Relaxed structures from a DFT study of Ge on Y's site in Y2O3 (Ia-3)

They can include metastable forms and reference structures, such as a clean host or a free molecule. Learned potentials proposed many of the starting structures, and made any amorphous part.

A periodic cell (GeO96Y63, charge +1), relaxed in HSE06:
160
Lattice="0 -10.5872 -10.5872 10.5872 0 10.5872 -10.5872 -10.5872 0" pbc="T T T"
O -1.576 -11.854 -9.427
O -4.124 -14.278 -9.322
O -6.564 -17.003 -8.97
Y -7.936 -18.554 -8.021
Y -4.949 -15.862 -7.945
Y -2.635 -13.23 -7.941
Y -0.325 -10.587 -7.94
O -6.562 -14.709 -6.894
O -4.019 -11.745 -6.898
O 1.328 -9.432 -6.901
O -6.183 -19.988 -6.846
O -4.167 -17.491 -6.566
O -1.147 -12.188 -6.566
O -8.947 -17.161 -6.467
O -3.685 -14.609 -6.451
O -1.576 -9.321 -6.453
Y -5.294 -13.227 -5.638
Y 0.03 -7.944 -5.641
Y -2.649 -16.22 -5.29
Y -7.934 -15.531 -5.296
Y -2.643 -10.928 -5.295
Y 2.658 -10.33 -5.315
Y -5.246 -18.546 -4.954
Y -0.001 -13.231 -4.944
O -6.877 -17.176 -4.173
O -3.676 -19.897 -4.127
O -1.609 -14.614 -4.137
O 1.574 -11.85 -4.108
O -3.69 -9.318 -4.122
O -1.167 -17.481 -4.025
O -6.451 -14.276 -4.01
O -4.144 -12.185 -4.017
O 1.168 -8.996 -4.028
O -1.15 -6.901 -4.027
O 4.039 -9.433 -3.781
O -4.04 -17.063 -3.702
O -9.31 -14.711 -3.681
O 1.267 -14.723 -3.692
O -1.279 -11.748 -3.69
Y -2.642 -13.233 -2.661
Y 5.637 -10.593 -2.651
Y 2.648 -7.952 -2.669
Y -2.642 -18.529 -2.632
Y -5.645 -15.881 -2.646
Y -0.345 -15.881 -2.646
Y -7.94 -13.223 -2.624
Y 2.642 -13.236 -2.645
Y -4.95 -10.582 -2.641
Y 0.345 -10.587 -2.646
Y -2.641 -7.936 -2.648
Y -0.337 -5.294 -2.646
O -1.279 -20.014 -1.603
O 1.267 -17.038 -1.6
O -4.04 -14.699 -1.591
O 4.021 -11.735 -1.616
O -1.28 -9.442 -1.589
O 1.278 -6.464 -1.612
O -6.548 -11.741 -1.512
O -1.167 -14.281 -1.268
O -9.419 -12.179 -1.264
O 1.157 -12.197 -1.263
O 6.444 -8.99 -1.275
O 4.136 -6.898 -1.283
O -1.15 -3.687 -1.266
O -1.609 -17.147 -1.156
O 3.689 -14.602 -1.155
O -3.676 -11.864 -1.166
O 6.897 -11.856 -1.171
O 1.606 -9.317 -1.163
O -4.127 -8.989 -1.239
O -1.596 -6.566 -1.159
O -6.877 -14.586 -1.12
Y -0.001 -18.531 -0.349
Y -5.246 -13.215 -0.338
Y 5.295 -13.234 -0.347
Y -0.004 -7.942 -0.345
Y 2.642 -16.215 -0.003
Y -2.649 -15.542 -0.003
Y 2.643 -10.935 0.002
Y -7.929 -10.845 0.022
Y -2.656 -10.255 -0.018
Y 7.944 -10.247 0.003
Y 2.654 -5.644 0.003
Y -2.636 -4.952 0.003
Y -0.003 -13.233 0.345
Y -5.342 -7.916 0.319
Y 5.293 -7.947 0.346
Y 0.03 -2.644 0.348
O -7.034 -9.119 0.956
O 1.589 -14.611 1.159
O -1.626 -11.857 1.155
O 3.686 -9.321 1.161
O -3.684 -6.599 1.168
O 6.902 -6.566 1.159
O 1.64 -4.013 1.174
O 1.164 -17.495 1.277
O -4.167 -14.271 1.273
O 4.13 -12.194 1.267
O -1.236 -8.986 1.274
O 9.44 -8.987 1.273
O 1.15 -6.902 1.268
O -1.295 -14.713 1.617
O -6.183 -11.774 1.553
O 1.251 -11.742 1.61
O 6.568 -9.43 1.605
O 4.025 -6.466 1.601
O -1.257 -4.134 1.604
O 1.328 -1.155 1.609
O -4.199 -9.573 1.699
Y -2.661 -13.25 2.616
Y 2.644 -13.229 2.647
Ge -5.363 -10.587 2.647
Y -0.371 -10.587 2.647
Y 4.947 -10.587 2.647
Y 2.644 -7.946 2.647
Y 7.952 -7.945 2.649
Y 0.353 -5.289 2.64
Y 0.353 -15.885 2.655
Y -2.661 -7.925 2.678
Y 5.638 -5.312 2.652
Y 2.652 -2.62 2.728
O -4.199 -11.602 3.596
O 1.251 -9.432 3.684
O -1.295 -6.462 3.677
O 9.33 -6.453 3.691
O 4.023 -4.171 3.677
O 1.151 -14.272 4.027
O -1.236 -12.188 4.021
O 4.13 -8.98 4.027
O 6.463 -6.897 4.029
O 1.164 -3.68 4.018
O 3.686 -11.853 4.133
O -1.626 -9.317 4.139
O 1.589 -6.564 4.135
O 6.903 -3.988 4.127
O 3.554 -1.469 4.338
Y -0.003 -7.942 4.95
Y 5.245 -2.671 4.975
Y -2.656 -10.919 5.313
Y 2.643 -10.239 5.292
Y 7.952 -5.636 5.291
Y 2.642 -4.959 5.297
Y -0.004 -13.232 5.64
Y 5.295 -7.941 5.642
O 3.689 -6.573 6.449
O 1.606 -11.857 6.458
O 8.991 -4.021 6.454
O 6.46 -1.598 6.533
O 1.157 -8.977 6.557
O 4.135 -3.712 6.576
O -1.28 -11.733 6.884
O 4.021 -9.44 6.911
O 6.572 -6.453 6.897
Y 0.345 -10.587 7.94
Y 2.642 -7.939 7.939
Y 4.957 -5.294 7.941
Y 7.947 -2.651 7.943
O 6.572 -4.135 8.984
O 4.135 -6.875 9.306
O 1.574 -9.324 9.402

A periodic cell (GeO96Y63, charge -1), relaxed in HSE06:
160
Lattice="0 -10.5872 -10.5872 10.5872 0 10.5872 -10.5872 -10.5872 0" pbc="T T T"
O -1.668 -11.867 -9.427
O -4.134 -14.272 -9.315
O -6.568 -17.01 -8.983
Y -0.343 -10.568 -7.962
Y -7.952 -18.522 -7.935
Y -4.945 -15.879 -7.938
Y -2.642 -13.232 -7.938
O -6.563 -14.717 -6.902
O -4.022 -11.742 -6.9
O 1.251 -9.41 -6.881
O -4.131 -17.476 -6.553
O -1.147 -12.193 -6.567
O -6.486 -19.477 -6.548
O -9.006 -17.133 -6.445
O -3.689 -14.612 -6.444
O -1.629 -9.295 -6.444
Y -5.291 -13.235 -5.641
Y -0.011 -7.933 -5.633
Y -2.649 -16.23 -5.286
Y -7.941 -15.536 -5.298
Y -2.642 -10.929 -5.301
Y 2.661 -10.217 -5.284
Y -5.305 -18.518 -4.939
Y 0.005 -13.215 -4.948
O -3.689 -19.91 -4.142
O -6.906 -17.139 -4.121
O -1.589 -14.61 -4.146
O 1.591 -11.847 -4.125
O -3.682 -9.314 -4.136
O -1.157 -17.492 -4.021
O -6.439 -14.288 -4.033
O -4.123 -12.194 -4.037
O 1.134 -8.954 -3.993
O -1.172 -6.887 -4.015
O -4.02 -17.041 -3.678
O -9.321 -14.738 -3.705
O 1.27 -14.719 -3.688
O -1.264 -11.744 -3.698
O 4.02 -9.392 -3.652
Y -7.931 -13.237 -2.654
Y -2.642 -13.237 -2.656
Y 2.651 -13.225 -2.659
Y -4.94 -10.594 -2.654
Y 5.637 -10.589 -2.666
Y -2.644 -18.538 -2.647
Y -5.639 -15.875 -2.639
Y -0.344 -15.887 -2.646
Y 0.341 -10.578 -2.643
Y -2.653 -7.936 -2.639
Y 2.636 -7.923 -2.636
Y -0.35 -5.283 -2.64
O -6.552 -11.768 -1.687
O -1.266 -20.031 -1.607
O 1.273 -17.046 -1.614
O -4.003 -14.732 -1.626
O 4.023 -11.746 -1.611
O -1.281 -9.426 -1.596
O 1.264 -6.431 -1.579
O -1.15 -14.281 -1.277
O -9.415 -12.241 -1.311
O 1.161 -12.191 -1.272
O -4.147 -8.979 -1.263
O 6.447 -8.982 -1.276
O 4.127 -6.887 -1.255
O -1.15 -3.68 -1.255
O -1.599 -17.163 -1.161
O 3.688 -14.606 -1.161
O -3.659 -11.852 -1.187
O 6.888 -11.851 -1.165
O -1.61 -6.559 -1.152
O -6.904 -14.613 -1.15
O 1.598 -9.313 -1.146
Y 0.011 -18.549 -0.348
Y -5.287 -13.202 -0.35
Y 5.297 -13.233 -0.35
Y -0.009 -7.94 -0.342
Y 2.643 -16.226 -0.001
Y -2.647 -15.539 -0.009
Y -7.897 -10.94 0.034
Y 2.646 -10.937 -0.005
Y -2.672 -10.238 0.014
Y 7.932 -10.24 0.002
Y 2.657 -5.628 0.019
Y -2.634 -4.933 0.01
Y -0.002 -13.234 0.342
Y 5.288 -7.944 0.345
Y -5.305 -7.94 0.369
Y 0.035 -2.593 0.376
O -6.235 -11.982 1.133
O 1.605 -14.604 1.154
O -1.604 -11.857 1.152
O -6.924 -9.259 1.174
O 3.684 -9.323 1.157
O -3.682 -6.553 1.17
O 6.882 -6.56 1.154
O 1.143 -17.47 1.261
O -4.128 -14.294 1.255
O 4.136 -12.192 1.264
O -1.163 -8.98 1.275
O 9.399 -8.959 1.265
O 1.154 -6.904 1.277
O 1.644 -4.023 1.279
O 1.117 -0.952 1.387
O -1.266 -14.725 1.59
O 1.27 -11.744 1.6
O -4.025 -9.403 1.626
O 6.552 -9.423 1.605
O 4.017 -6.466 1.608
O -1.255 -4.133 1.619
Y 0.34 -15.877 2.644
Y -2.657 -13.237 2.638
Y 2.646 -13.235 2.644
Y -0.351 -10.594 2.644
Y 4.947 -10.591 2.644
Y 2.645 -7.952 2.649
Y 7.93 -7.931 2.648
Y 5.625 -5.282 2.63
Y -5.651 -10.608 2.683
Y -2.659 -7.947 2.656
Y 0.326 -5.331 2.654
Ge 2.52 -2.938 2.788
O -3.966 -11.752 3.673
O 1.27 -9.441 3.686
O -1.275 -6.465 3.704
O 9.303 -6.439 3.689
O 3.928 -4.153 3.664
O 1.162 -14.269 4.015
O -1.143 -12.204 4.017
O 4.137 -8.986 4.019
O 6.433 -6.889 4.019
O 1.167 -3.745 4.025
O 3.692 -11.858 4.129
O -1.6 -9.327 4.138
O 1.602 -6.59 4.147
O 6.881 -4.038 4.111
O 3.916 -1.106 4.385
Y -0.002 -7.96 4.956
Y 5.287 -2.624 4.962
Y -2.64 -10.947 5.289
Y 2.65 -10.245 5.294
Y 7.928 -5.633 5.292
Y 2.643 -4.982 5.324
Y 0.004 -13.237 5.638
Y 5.297 -7.944 5.639
O 1.61 -11.864 6.433
O 3.694 -6.576 6.46
O 8.975 -4.021 6.454
O 1.166 -8.992 6.562
O 4.133 -3.712 6.565
O 6.476 -1.619 6.572
O -1.257 -11.75 6.899
O 4.032 -9.428 6.886
O 6.559 -6.453 6.899
Y 0.368 -10.607 7.952
Y 2.655 -7.958 7.951
Y 4.951 -5.296 7.95
Y 7.955 -2.639 7.953
O 6.569 -4.135 8.988
O 4.136 -6.895 9.322
O 1.622 -9.322 9.408

A periodic cell (GeO96Y63, charge +1), relaxed in DD-r2SCAN (26.7% exact exchange):
160
Lattice="0 -10.5661 -10.5661 10.5661 0 10.5661 -10.5661 -10.5661 0" pbc="T T T"
O -1.575 -11.83 -9.408
O -4.117 -14.248 -9.304
O -6.552 -16.97 -8.951
Y -7.917 -18.518 -8
Y -4.943 -15.829 -7.93
Y -2.632 -13.202 -7.926
Y -0.324 -10.566 -7.924
O -6.551 -14.679 -6.881
O -4.013 -11.721 -6.884
O 1.323 -9.414 -6.888
O -6.166 -19.955 -6.837
O -4.162 -17.457 -6.555
O -1.147 -12.163 -6.553
O -8.929 -17.128 -6.454
O -3.679 -14.579 -6.439
O -1.575 -9.303 -6.44
Y -5.286 -13.2 -5.625
Y 0.028 -7.928 -5.628
Y -2.647 -16.186 -5.28
Y -7.92 -15.501 -5.285
Y -2.64 -10.904 -5.284
Y 2.651 -10.311 -5.305
Y -5.241 -18.513 -4.951
Y -0.003 -13.205 -4.937
O -6.865 -17.143 -4.166
O -3.673 -19.858 -4.12
O -1.609 -14.586 -4.128
O 1.57 -11.827 -4.1
O -3.684 -9.3 -4.113
O -1.168 -17.447 -4.017
O -6.441 -14.247 -4.002
O -4.138 -12.161 -4.009
O 1.165 -8.979 -4.022
O -1.149 -6.888 -4.019
O 4.029 -9.415 -3.774
O -4.036 -17.03 -3.696
O -9.293 -14.681 -3.673
O 1.262 -14.694 -3.685
O -1.278 -11.725 -3.682
Y -2.641 -13.207 -2.654
Y 2.641 -7.937 -2.663
Y -2.641 -18.491 -2.628
Y -5.633 -15.849 -2.641
Y -0.346 -15.849 -2.641
Y -7.925 -13.195 -2.619
Y 2.634 -13.21 -2.64
Y -4.944 -10.561 -2.635
Y 0.34 -10.567 -2.641
Y 5.622 -10.571 -2.647
Y -2.637 -7.921 -2.642
Y -0.337 -5.283 -2.641
O -1.278 -19.974 -1.6
O 1.262 -17.004 -1.597
O -4.036 -14.669 -1.586
O 4.01 -11.711 -1.613
O -1.28 -9.423 -1.586
O 1.273 -6.451 -1.609
O -6.537 -11.717 -1.508
O -1.168 -14.251 -1.265
O -9.401 -12.153 -1.26
O 1.152 -12.173 -1.26
O 6.428 -8.972 -1.273
O 4.126 -6.885 -1.28
O -1.149 -3.679 -1.263
O -1.609 -17.113 -1.154
O 3.68 -14.573 -1.152
O -3.673 -11.84 -1.162
O 6.882 -11.832 -1.169
O 1.601 -9.299 -1.161
O -4.121 -8.971 -1.236
O -1.595 -6.553 -1.157
O -6.865 -14.556 -1.116
Y -0.003 -18.493 -0.345
Y -5.241 -13.185 -0.331
Y 5.283 -13.207 -0.345
Y -0.006 -7.927 -0.342
Y 2.635 -16.183 -0.002
Y -2.647 -15.512 -0.002
Y 2.635 -10.912 0.002
Y -7.915 -10.821 0.023
Y -2.655 -10.236 -0.016
Y 7.926 -10.228 0.002
Y 2.646 -5.631 0.003
Y -2.632 -4.943 0.003
Y -0.006 -13.207 0.343
Y -5.332 -7.901 0.318
Y 5.28 -7.932 0.343
Y 0.028 -2.638 0.346
O -7.018 -9.103 0.958
O 1.584 -14.582 1.157
O -1.626 -11.833 1.154
O 3.676 -9.303 1.159
O -3.678 -6.586 1.164
O 6.887 -6.553 1.157
O 1.637 -4.005 1.172
O 1.161 -17.461 1.275
O -4.162 -14.242 1.273
O 4.12 -12.17 1.265
O -1.236 -8.968 1.271
O 9.419 -8.969 1.271
O 1.146 -6.888 1.266
O -1.295 -14.683 1.615
O -6.166 -11.743 1.555
O 1.246 -11.719 1.608
O 6.553 -9.411 1.602
O 4.015 -6.453 1.599
O -1.257 -4.125 1.601
O 1.323 -1.153 1.606
O -4.197 -9.558 1.7
Y 0.349 -15.854 2.648
Y -2.66 -13.22 2.613
Y 2.636 -13.203 2.642
Ge -5.351 -10.566 2.642
Y -0.37 -10.566 2.642
Y 4.936 -10.566 2.642
Y 2.636 -7.929 2.642
Y 7.934 -7.93 2.644
Y 0.349 -5.278 2.636
Y 5.623 -5.303 2.648
Y -2.66 -7.912 2.672
Y 2.649 -2.614 2.718
O -4.197 -11.574 3.584
O 1.246 -9.413 3.677
O -1.295 -6.449 3.669
O 9.31 -6.441 3.683
O 4.015 -4.162 3.669
O 1.146 -14.244 4.019
O -1.236 -12.164 4.013
O 4.12 -8.962 4.019
O 6.449 -6.884 4.022
O 1.161 -3.671 4.009
O 3.676 -11.83 4.125
O -1.626 -9.299 4.13
O 1.584 -6.55 4.128
O 6.888 -3.98 4.12
O 3.548 -1.463 4.326
Y -0.006 -7.925 4.942
Y 5.234 -2.665 4.966
Y -2.655 -10.896 5.3
Y 2.635 -10.22 5.282
Y 7.934 -5.623 5.281
Y 2.635 -4.95 5.286
Y -0.006 -13.205 5.626
Y 5.283 -7.925 5.629
O 1.601 -11.833 6.445
O 3.68 -6.559 6.437
O 8.971 -4.013 6.441
O 1.152 -8.959 6.544
O 6.445 -1.595 6.52
O 4.125 -3.704 6.562
O -1.28 -11.709 6.87
O 4.01 -9.421 6.897
O 6.557 -6.44 6.884
Y 0.34 -10.566 7.925
Y 2.634 -7.922 7.924
Y 4.946 -5.283 7.925
Y 7.929 -2.645 7.926
O 6.557 -4.126 8.966
O 4.125 -6.863 9.288
O 1.57 -9.305 9.385

A periodic cell (GeO96Y63, charge -1), relaxed in DD-r2SCAN (26.7% exact exchange):
160
Lattice="0 -10.5661 -10.5661 10.5661 0 10.5661 -10.5661 -10.5661 0" pbc="T T T"
O -1.668 -11.847 -9.408
O -4.123 -14.244 -9.295
O -6.556 -16.974 -8.965
Y -7.939 -18.484 -7.921
Y -4.936 -15.849 -7.921
Y -2.635 -13.207 -7.92
Y -0.343 -10.542 -7.946
O -6.548 -14.688 -6.889
O -4.013 -11.72 -6.886
O 1.246 -9.389 -6.865
O -1.142 -12.17 -6.554
O -6.477 -19.428 -6.534
O -4.122 -17.442 -6.537
O -8.99 -17.099 -6.433
O -3.68 -14.584 -6.43
O -1.629 -9.274 -6.43
Y -5.279 -13.21 -5.628
Y -0.013 -7.915 -5.619
Y -2.644 -16.197 -5.273
Y -7.924 -15.508 -5.288
Y -2.635 -10.906 -5.29
Y 2.653 -10.192 -5.269
Y -5.296 -18.481 -4.928
Y 0.007 -13.189 -4.94
O -3.682 -19.872 -4.134
O -6.893 -17.103 -4.109
O -1.583 -14.582 -4.138
O 1.587 -11.822 -4.117
O -3.672 -9.296 -4.127
O -1.155 -17.46 -4.011
O -6.423 -14.262 -4.025
O -4.113 -12.171 -4.03
O 1.128 -8.932 -3.981
O -1.171 -6.872 -4.006
O -4.012 -17.008 -3.667
O -9.302 -14.711 -3.699
O 1.27 -14.691 -3.68
O -1.261 -11.721 -3.689
O 4.01 -9.367 -3.637
Y -7.913 -13.213 -2.651
Y -2.636 -13.212 -2.65
Y 2.649 -13.198 -2.656
Y 5.623 -10.57 -2.663
Y -2.638 -18.504 -2.64
Y -0.341 -15.858 -2.64
Y -5.626 -15.844 -2.632
Y -4.93 -10.574 -2.649
Y 0.338 -10.557 -2.635
Y -2.647 -7.921 -2.632
Y 2.629 -7.904 -2.626
Y -0.347 -5.272 -2.634
O -6.536 -11.747 -1.687
O -1.262 -19.995 -1.603
O 1.271 -17.014 -1.612
O -3.995 -14.703 -1.623
O 4.016 -11.725 -1.609
O -1.279 -9.407 -1.59
O 1.261 -6.414 -1.569
O -1.147 -14.254 -1.275
O -9.393 -12.225 -1.312
O 1.16 -12.169 -1.271
O -4.139 -8.961 -1.259
O 6.432 -8.965 -1.273
O -1.595 -17.131 -1.157
O 3.681 -14.577 -1.161
O -3.648 -11.829 -1.186
O 6.873 -11.828 -1.163
O 4.115 -6.87 -1.247
O -1.142 -3.672 -1.248
O -6.892 -14.584 -1.145
O 1.594 -9.293 -1.141
O -1.606 -6.545 -1.149
Y 0.013 -18.517 -0.345
Y -5.274 -13.176 -0.348
Y 5.288 -13.208 -0.347
Y -0.01 -7.923 -0.337
Y 2.638 -16.192 -0.003
Y -2.642 -15.512 -0.009
Y -7.874 -10.915 0.031
Y 2.641 -10.914 -0.006
Y -2.669 -10.22 0.016
Y 7.915 -10.222 0.003
Y 2.654 -5.61 0.025
Y -2.626 -4.925 0.012
Y -0.002 -13.208 0.338
Y 5.276 -7.93 0.343
Y -5.294 -7.924 0.368
Y 0.039 -2.582 0.378
O -6.209 -11.95 1.128
O -1.601 -11.834 1.149
O 1.603 -14.576 1.151
O 3.676 -9.306 1.156
O -6.909 -9.238 1.173
O -3.672 -6.54 1.17
O 6.864 -6.545 1.153
O 1.139 -17.434 1.258
O -4.12 -14.268 1.252
O 4.128 -12.169 1.261
O -1.16 -8.962 1.275
O 9.374 -8.937 1.262
O 1.151 -6.886 1.275
O 1.666 -4.003 1.316
O 1.096 -0.917 1.354
O -1.264 -14.696 1.586
O 1.269 -11.722 1.596
O -4.017 -9.384 1.627
O 6.537 -9.404 1.602
O 4.007 -6.456 1.608
O -1.243 -4.125 1.616
Y 0.337 -15.845 2.638
Y -2.652 -13.212 2.631
Y 2.642 -13.21 2.638
Y -0.348 -10.575 2.639
Y 4.94 -10.572 2.639
Y 2.639 -7.939 2.645
Y 7.91 -7.913 2.643
Y 5.605 -5.269 2.623
Y -5.639 -10.584 2.686
Y -2.655 -7.933 2.654
Y 0.321 -5.328 2.655
Ge 2.494 -2.945 2.805
O 3.892 -4.13 3.636
O -3.952 -11.73 3.664
O 1.268 -9.425 3.679
O -1.273 -6.456 3.701
O 9.283 -6.424 3.683
O 1.161 -14.241 4.007
O -1.14 -12.184 4.009
O 4.129 -8.969 4.011
O 6.415 -6.872 4.01
O 1.164 -3.751 4.023
O 3.686 -11.835 4.121
O -1.595 -9.311 4.131
O 1.599 -6.582 4.142
O 6.86 -4.033 4.1
O 3.941 -1.078 4.415
Y -0.003 -7.949 4.952
Y 5.281 -2.617 4.956
Y -2.633 -10.926 5.279
Y 2.646 -10.229 5.284
Y 7.91 -5.619 5.282
Y 2.637 -4.98 5.317
Y 0.005 -13.213 5.625
Y 5.288 -7.93 5.626
O 1.609 -11.842 6.418
O 3.689 -6.565 6.448
O 8.956 -4.013 6.442
O 1.165 -8.976 6.55
O 4.125 -3.71 6.547
O 6.469 -1.62 6.561
O -1.252 -11.728 6.885
O 4.027 -9.411 6.872
O 6.546 -6.442 6.886
Y 0.369 -10.59 7.937
Y 2.653 -7.944 7.935
Y 4.945 -5.288 7.935
Y 7.943 -2.633 7.94
O 6.559 -4.128 8.971
O 4.129 -6.882 9.304
O 1.623 -9.306 9.386

A periodic cell (GeO96Y63, charge +1), relaxed in r2SCAN:
160
Lattice="0 -10.6089 -10.6089 10.6089 0 10.6089 -10.6089 -10.6089 0" pbc="T T T"
O -1.582 -11.879 -9.449
O -4.136 -14.305 -9.34
O -6.58 -17.035 -8.988
Y -7.95 -18.591 -8.031
Y -4.963 -15.893 -7.962
Y -2.642 -13.256 -7.958
Y -0.324 -10.609 -7.956
O -6.192 -20.026 -6.854
O -6.58 -14.741 -6.909
O -4.028 -11.766 -6.912
O 1.33 -9.453 -6.916
O -4.18 -17.526 -6.583
O -1.15 -12.213 -6.581
O -8.967 -17.197 -6.478
O -3.694 -14.636 -6.463
O -1.582 -9.339 -6.464
Y -5.308 -13.254 -5.647
Y 0.028 -7.96 -5.649
Y -2.658 -16.251 -5.301
Y -7.952 -15.565 -5.306
Y -2.651 -10.947 -5.306
Y 2.662 -10.351 -5.326
Y -5.263 -18.587 -4.973
Y -0.003 -13.259 -4.957
O -6.894 -17.213 -4.184
O -3.687 -19.936 -4.139
O -1.616 -14.642 -4.147
O 1.577 -11.877 -4.12
O -3.699 -9.336 -4.132
O -1.171 -17.518 -4.031
O -6.465 -14.305 -4.016
O -4.156 -12.21 -4.023
O 1.166 -9.015 -4.035
O -1.152 -6.915 -4.033
O 4.043 -9.455 -3.787
O -4.051 -17.097 -3.711
O 1.269 -14.756 -3.7
O -9.329 -14.742 -3.688
O -1.285 -11.77 -3.697
Y -5.656 -15.913 -2.652
Y -0.346 -15.913 -2.652
Y -2.652 -13.26 -2.665
Y 2.645 -13.263 -2.65
Y 0.34 -10.609 -2.651
Y 5.643 -10.614 -2.657
Y -2.648 -7.953 -2.653
Y 2.651 -7.969 -2.674
Y -0.337 -5.304 -2.652
Y -2.652 -18.567 -2.639
Y -7.958 -13.249 -2.63
Y -4.966 -10.604 -2.646
O -1.285 -20.057 -1.607
O 1.269 -17.071 -1.603
O -4.051 -14.73 -1.593
O 4.024 -11.757 -1.619
O -1.287 -9.464 -1.593
O 1.28 -6.476 -1.616
O -6.566 -11.763 -1.517
O -1.171 -14.309 -1.272
O -9.443 -12.203 -1.269
O 1.155 -12.223 -1.268
O 6.453 -9.008 -1.28
O 4.144 -6.913 -1.287
O -1.152 -3.694 -1.27
O -1.616 -17.184 -1.156
O 3.694 -14.63 -1.155
O -3.687 -11.89 -1.164
O 6.91 -11.882 -1.171
O 1.607 -9.335 -1.163
O -4.14 -9.007 -1.243
O -1.602 -6.581 -1.16
O -6.894 -14.614 -1.12
Y -0.003 -18.568 -0.346
Y 5.304 -13.26 -0.346
Y -5.263 -13.239 -0.331
Y -0.006 -7.96 -0.342
Y 2.646 -16.247 -0.002
Y -2.658 -15.576 -0.002
Y 2.646 -10.955 0.002
Y -7.947 -10.867 0.023
Y -2.665 -10.278 -0.016
Y 7.958 -10.27 0.002
Y 2.656 -5.653 0.003
Y -2.643 -4.964 0.003
Y -0.006 -13.26 0.343
Y 5.301 -7.964 0.344
Y -5.353 -7.932 0.319
Y 0.028 -2.649 0.346
O -7.044 -9.142 0.966
O 1.59 -14.639 1.159
O -1.632 -11.883 1.156
O 3.691 -9.338 1.162
O -3.692 -6.614 1.167
O 6.915 -6.582 1.159
O 1.642 -4.02 1.175
O 1.165 -17.533 1.282
O -4.18 -14.301 1.279
O 4.138 -12.22 1.272
O -1.239 -9.004 1.278
O 9.459 -9.005 1.278
O 1.149 -6.917 1.273
O -1.301 -14.745 1.621
O -6.192 -11.801 1.551
O 1.253 -11.764 1.614
O 6.581 -9.451 1.609
O 4.029 -6.477 1.605
O -1.264 -4.144 1.608
O 1.33 -1.156 1.613
O -4.207 -9.591 1.704
Y -2.67 -13.275 2.623
Y 0.349 -5.3 2.646
Y 0.349 -15.918 2.659
Y 2.647 -13.256 2.652
Ge -5.375 -10.609 2.653
Y -0.371 -10.609 2.653
Y 4.957 -10.609 2.653
Y 2.647 -7.962 2.653
Y 7.966 -7.962 2.655
Y -2.67 -7.942 2.683
Y 5.646 -5.325 2.659
Y 2.659 -2.627 2.728
O -4.207 -11.626 3.601
O 1.253 -9.453 3.691
O -1.301 -6.473 3.684
O 9.345 -6.465 3.698
O 4.029 -4.182 3.685
O 1.149 -14.301 4.033
O -1.239 -12.214 4.027
O 4.138 -8.998 4.034
O 6.473 -6.912 4.036
O 1.165 -3.685 4.023
O 3.691 -11.879 4.144
O -1.632 -9.335 4.15
O 1.59 -6.579 4.146
O 6.917 -3.995 4.139
O 3.565 -1.467 4.34
Y -0.006 -7.958 4.963
Y 5.256 -2.677 4.987
Y -2.665 -10.939 5.322
Y 2.646 -10.262 5.303
Y 7.966 -5.645 5.302
Y 2.646 -4.971 5.308
Y -0.006 -13.258 5.648
Y 5.304 -7.958 5.651
O 1.607 -11.883 6.469
O 3.694 -6.587 6.461
O 9.007 -4.028 6.465
O 6.469 -1.602 6.549
O 1.155 -8.995 6.573
O 4.143 -3.718 6.591
O -1.287 -11.754 6.898
O 4.024 -9.461 6.925
O 6.585 -6.464 6.912
Y 0.34 -10.609 7.957
Y 2.645 -7.955 7.956
Y 4.967 -5.304 7.957
Y 7.961 -2.656 7.959
O 6.585 -4.145 9.002
O 4.143 -6.891 9.324
O 1.577 -9.341 9.426
